Relaxed structures: Fm-3m Au(110) on R3m CsGeI3(11-20)

4 cells of Au(110) on 1 of CsGeI3(11-20), with [1-10] along [1-10-1]; the film is strained by +4.4% and +1.4% in the plane and −3.0% along its normal. The learned potential PET-MAD placed the film on the substrate, for up to three pairs of terminations. DFT then relaxed up to 6 Å on each side of the interface, with the rest of the substrate held and the rest of the film rigid, and the same atoms of each slab alone.

The interface (Au32Cs6Ge6I18), relaxed in r2SCAN+rVV10:
62
Lattice="5.9553 0 0 0.2331 8.5009 0 0 0 50.4" pbc="T T F"
I 3.172 2.799 7.09
Ge 3.184 0.594 8.681
I 5.899 0.033 8.766
Cs 0.163 4.217 9.245
I 3.145 6.309 10.996
I 3.036 1.965 11.061
I 6.019 4.215 13.102
Ge 3.276 4.501 13.102
Cs 6.187 8.499 13.102
I 3.01 2.07 15.206
I 3.126 6.321 15.168
Ge 3.16 0.25 17.272
Cs 6.07 4.248 17.272
I 6.135 8.465 17.272
I 3.01 2.07 19.337
I 3.126 6.321 19.375
I 6.019 4.215 21.441
Ge 3.276 4.501 21.441
Cs 6.187 8.499 21.441
I 3.01 2.07 23.545
I 3.126 6.321 23.507
Ge 3.16 0.25 25.611
Cs 6.07 4.248 25.611
I 6.135 8.465 25.611
I 3.067 2.143 27.682
I 3.226 6.209 27.847
Cs 0.061 0.113 29.213
I 0.354 4.653 30.79
Ge 3.203 5.056 31.13
I 3.258 7.827 31.227
Au 0.306 4.492 33.571
Au 3.279 4.51 33.557
Au 3.175 0.267 33.734
Au 0.187 0.237 33.766
Au 1.739 2.392 34.842
Au 4.716 2.399 34.832
Au 1.844 6.595 34.881
Au 4.85 6.593 34.878
Au 0.32 4.476 36.327
Au 3.197 0.263 36.416
Au 3.302 4.489 36.352
Au 0.22 0.243 36.466
Au 1.767 2.394 37.742
Au 4.745 2.393 37.736
Au 1.889 6.593 37.742
Au 4.85 6.6 37.74
Au 0.225 0.239 39.19
Au 3.202 0.239 39.19
Au 0.341 4.489 39.19
Au 3.319 4.489 39.19
Au 1.773 2.363 40.529
Au 4.751 2.363 40.529
Au 1.889 6.613 40.529
Au 4.867 6.613 40.529
Au 0.224 0.234 42.132
Au 3.202 0.234 42.132
Au 0.341 4.484 42.132
Au 3.318 4.484 42.132
Au 1.772 2.359 43.269
Au 4.749 2.359 43.269
Au 1.888 6.61 43.269
Au 4.866 6.61 43.269

The strained slab of Fm-3m Au(110) alone (Au32), relaxed in r2SCAN+rVV10:
32
Lattice="5.9553 0 0 0.2331 8.5009 0 0 0 23.04" pbc="T T F"
Au 0.222 0.241 6.749
Au 3.199 0.241 6.749
Au 0.338 4.491 6.749
Au 3.316 4.491 6.749
Au 1.768 2.366 7.879
Au 4.746 2.366 7.879
Au 1.885 6.616 7.879
Au 4.862 6.616 7.879
Au 0.219 0.24 9.477
Au 3.196 0.24 9.477
Au 0.335 4.49 9.477
Au 3.313 4.49 9.477
Au 1.766 2.365 10.783
Au 4.743 2.365 10.783
Au 1.882 6.616 10.783
Au 4.86 6.616 10.783
Au 0.218 0.241 12.248
Au 3.195 0.241 12.248
Au 0.334 4.491 12.248
Au 3.312 4.491 12.248
Au 1.766 2.365 13.586
Au 4.744 2.365 13.586
Au 1.883 6.615 13.586
Au 4.86 6.615 13.586
Au 0.217 0.236 15.19
Au 3.195 0.236 15.19
Au 0.334 4.486 15.19
Au 3.311 4.486 15.19
Au 1.765 2.361 16.327
Au 4.743 2.361 16.327
Au 1.882 6.612 16.327
Au 4.859 6.612 16.327
